Relaxed surfaces of SrAuGa (P213)

Miller indices refer to the conventional cell with roughly a = 6.8 Å. A slab's termination, or an adsorbate's site, needn't be the most stable one. Unless it was free, the lattice is the bulk crystal's, which may come from another functional.

A (201) slab (16 Au, 16 Ga and 16 Sr atoms), relaxed in r2SCAN with the first 22 atoms held:
48
Lattice="6.7945 0 0 0 15.193 0 0 0 27.0835" pbc="T T F"
Au 2.225 9.64 11.316
Ga 3.931 11.438 11.502
Sr 2.617 3.51 11.612
Sr 4.178 14.844 11.735
Ga 6.26 4.797 11.979
Ga 2.863 7.358 12.066
Sr 0.781 12.504 12.31
Sr 6.014 8.644 12.433
Ga 0.534 0.717 12.543
Au 5.622 2.514 12.729
Au 1.172 6.024 13.306
Au 4.569 12.208 13.777
Au 2.225 0.524 14.355
Ga 3.931 2.322 14.54
Sr 2.617 9.588 14.651
Sr 4.178 5.728 14.773
Ga 6.26 10.874 15.018
Ga 2.863 13.435 15.104
Sr 0.781 3.388 15.349
Sr 6.014 14.721 15.472
Ga 0.534 6.794 15.582
Au 5.622 8.592 15.767
Ga 4.341 5.458 8.303
Au 4.542 0.005 8.582
Au 2.515 3.796 8.569
Sr 2.692 12.628 8.702
Sr 4.123 8.754 8.84
Ga 2.492 1.344 8.913
Ga 6.303 13.518 8.991
Ga 0.787 9.677 9.228
Sr 6.127 2.625 9.276
Sr 0.865 6.392 9.349
Au 5.744 11.245 9.774
Au 1.052 15.03 10.261
Au 4.603 6.166 10.695
Au 1.206 12.066 16.389
Au 4.449 3.202 16.823
Au 2.346 6.987 17.31
Sr 4.262 11.839 17.735
Sr 2.73 0.414 17.808
Ga 4.184 8.555 17.856
Ga 2.905 4.714 18.092
Ga 5.889 1.695 18.17
Sr 0.726 9.477 18.244
Sr 6.089 5.603 18.382
Au 1.145 3.033 18.501
Au 5.912 14.435 18.515
Ga 0.944 12.774 18.781

A (110) slab (12 Au, 12 Ga and 12 Sr atoms), relaxed in r2SCAN with the first 12 atoms held:
36
Lattice="6.7945 0 0 0 9.6089 0 0 0 28.7092" pbc="T T F"
Sr 0.781 4.804 12.504
Sr 4.178 7.207 12.698
Sr 2.617 1.298 13.803
Au 4.569 4.06 13.803
Ga 0.534 7.962 13.803
Au 5.622 0 14.547
Ga 6.26 2.402 14.558
Ga 2.863 4.804 15.45
Au 2.225 7.207 15.46
Au 1.172 3.147 16.205
Sr 6.014 5.909 16.205
Ga 3.931 8.854 16.205
Sr 0.877 0.037 8.093
Sr 4.149 2.467 8.235
Ga 0.666 3.215 8.832
Au 4.46 8.986 8.859
Sr 2.657 6.17 9.156
Ga 6.119 7.234 9.614
Au 5.728 4.781 9.744
Au 2.19 2.39 10.682
Ga 2.882 9.561 10.735
Au 1.046 7.928 11.34
Ga 3.967 4.057 11.388
Sr 5.985 1.131 11.46
Sr 0.745 0.027 17.241
Sr 4.281 2.387 17.29
Sr 2.639 6.24 18.636
Au 4.523 8.972 18.644
Ga 0.997 3.276 18.745
Au 5.612 4.509 19.324
Ga 5.902 7.025 19.525
Au 2.412 1.31 19.895
Ga 3.381 3.576 20.234
Au 1.043 8.453 20.165
Sr 6.01 1.409 20.892
Ga 3.434 8.884 21.031

A (100) slab (8 Au, 8 Ga and 8 Sr atoms), relaxed in r2SCAN:
24
Lattice="6.7945 0 0 0 6.7945 0 0 0 27.936" pbc="T T F"
Ga 2.513 3.265 8.183
Sr 6.08 4.052 8.189
Au 4.294 1.569 8.442
Ga 6.257 0.384 9.385
Sr 2.574 6.018 9.778
Au 1.161 2.122 9.966
Au 5.588 5.525 11.125
Sr 4.096 2.566 11.52
Ga 0.51 3.799 11.69
Ga 3.937 6.23 12.853
Sr 0.734 0.72 13.07
Au 2.199 4.53 13.38
Au 4.595 1.133 14.556
Sr 6.06 4.118 14.866
Ga 2.857 2.833 15.083
Ga 6.284 0.402 16.246
Sr 2.699 5.963 16.416
Au 1.207 2.128 16.811
Au 5.634 5.52 17.97
Sr 4.221 2.621 18.158
Ga 0.537 3.781 18.551
Au 2.5 4.967 19.494
Sr 0.715 0.654 19.747
Ga 4.282 6.662 19.753

A (502) slab (36 Au, 36 Ga and 36 Sr atoms), relaxed in r2SCAN with the first 42 atoms held:
108
Lattice="6.7945 0 0 0 36.5896 0 0 0 28.0613" pbc="T T F"
Sr 4.178 0.196 11.754
Au 2.225 31.565 11.769
Ga 3.931 33.372 11.805
Ga 0.534 1.325 12.471
Au 5.622 3.132 12.507
Sr 0.781 34.501 12.522
Sr 2.617 25.481 12.573
Au 4.569 12.879 12.747
Ga 2.863 29.353 12.706
Au 1.172 6.677 12.791
Ga 6.26 26.793 12.832
Au 2.225 16.424 13.031
Sr 4.178 21.645 13.016
Sr 6.014 30.665 12.965
Ga 3.931 18.231 13.066
Ga 0.534 22.774 13.733
Sr 2.617 10.341 13.835
Sr 0.781 19.361 13.784
Au 5.622 24.581 13.769
Ga 2.863 14.212 13.967
Au 4.569 34.328 14.009
Ga 6.26 11.653 14.094
Au 1.172 28.127 14.053
Sr 6.014 15.524 14.227
Au 2.225 1.284 14.293
Ga 3.931 3.091 14.328
Sr 4.178 6.504 14.278
Sr 0.781 4.22 15.045
Ga 0.534 7.634 14.995
Au 5.622 9.441 15.03
Sr 2.617 31.79 15.096
Ga 2.863 35.661 15.229
Au 1.172 12.986 15.315
Au 4.569 19.188 15.27
Ga 6.26 33.102 15.356
Sr 6.014 0.384 15.488
Sr 4.178 27.954 15.539
Au 2.225 22.733 15.554
Ga 3.931 24.54 15.59
Sr 0.781 25.669 16.307
Ga 0.534 29.083 16.257
Au 5.622 30.89 16.292
Au 4.38 0.373 8.628
Sr 2.631 34.319 8.921
Ga 2.542 1.989 9.029
Ga 4.327 27.178 9.107
Ga 6.247 35.388 9.094
Sr 6.145 2.838 9.249
Sr 4.15 30.531 9.398
Au 2.512 25.531 9.518
Ga 0.738 31.473 9.718
Au 4.54 21.748 9.856
Ga 2.491 23.113 10.07
Sr 0.871 28.195 10.082
Au 5.74 33.162 10.062
Au 1.129 0.291 10.238
Sr 2.691 19.187 10.175
Sr 6.122 24.417 10.312
Ga 4.332 12.029 10.403
Ga 6.302 20.103 10.383
Sr 4.117 15.334 10.658
Au 4.556 6.66 10.75
Au 2.496 10.406 10.755
Ga 0.776 16.292 10.958
Ga 2.544 7.987 11.215
Sr 2.677 4.144 11.383
Sr 0.846 13.028 11.353
Au 5.736 17.909 11.358
Au 4.609 28.062 11.434
Ga 6.405 5.249 11.505
Au 1.047 21.716 11.527
Sr 6.136 9.249 11.586
Sr 2.675 16.664 16.345
Au 4.47 4.141 16.534
Ga 2.833 20.507 16.488
Ga 6.31 17.964 16.61
Au 1.207 34.399 16.619
Au 2.344 7.938 16.701
Sr 4.212 12.869 16.73
Sr 6.011 21.808 16.662
Ga 4.153 9.592 17.083
Sr 0.727 10.57 17.402
Ga 0.477 13.883 17.535
Au 5.629 15.763 17.589
Ga 2.924 5.746 17.669
Sr 2.73 1.458 17.752
Au 4.436 25.612 17.791
Sr 6.093 6.692 17.878
Au 1.249 19.22 17.934
Ga 5.889 2.765 18.032
Au 2.342 29.415 17.966
Sr 4.26 34.283 17.979
Au 1.152 4.118 18.207
Ga 4.181 31.023 18.374
Au 5.896 0.348 18.553
Sr 0.723 31.973 18.684
Au 2.486 14.538 18.831
Ga 2.901 27.22 18.945
Ga 0.925 35.301 18.939
Sr 2.731 22.898 18.972
Sr 6.088 28.124 19.148
Ga 5.902 24.187 19.191
Sr 4.32 19.182 19.27
Au 1.143 25.567 19.465
Ga 4.282 16.005 19.69
Au 6.026 21.778 19.742
Sr 0.73 16.717 20.012
Ga 1.015 20.112 20.25

A (211) slab (16 Au, 16 Ga and 16 Sr atoms), relaxed in r2SCAN with the first 20 atoms held:
48
Lattice="9.6089 0 0 0 11.7684 0 0 0 26.703" pbc="T T F"
Ga 5.56 2.27 11.547
Sr 8.311 11.318 11.861
Au 4.804 4.6 11.971
Au 6.462 8.522 12.068
Sr 0 7.395 12.386
Sr 2.402 1.352 12.498
Ga 2.402 4.959 12.498
Au 2.402 9.738 12.498
Ga 6.451 6.193 12.934
Ga 4.804 10.115 13.013
Sr 8.505 3.472 13.248
Au 5.549 0.677 13.455
Ga 0.755 10.115 14.321
Sr 3.506 7.395 14.635
Au 0 0.677 14.745
Au 1.658 4.6 14.842
Sr 4.804 3.472 15.16
Ga 7.207 1.036 15.272
Au 7.207 5.815 15.272
Sr 7.207 9.198 15.272
Sr 8.853 11.21 8.059
Ga 1.173 6.23 8.922
Sr 3.223 3.422 9.249
Au 9.424 8.283 9.325
Au 1.743 0.566 9.531
Ga 6.997 8.754 9.594
Au 7.12 1.712 9.681
Sr 7.365 5.211 9.776
Sr 4.766 11.234 9.793
Ga 9.551 2.264 9.968
Ga 1.552 9.9 10.147
Sr 3.817 7.422 10.582
Au 0.679 4.54 10.724
Ga 1.635 2.294 15.767
Ga 0.024 6.264 15.796
Sr 3.603 11.277 15.971
Au 0.775 8.591 16.294
Ga 5.687 6.15 17.219
Sr 8.319 3.516 17.358
Au 4.77 8.451 17.457
Au 6.14 0.979 17.558
Sr 9.449 11.372 17.851
Sr 2.448 5.359 18.058
Ga 2.422 8.85 18.113
Au 1.637 2.187 18.243
Au 5.231 3.855 18.198
Ga 6.112 10.365 18.278
Ga 4.034 1.687 18.789
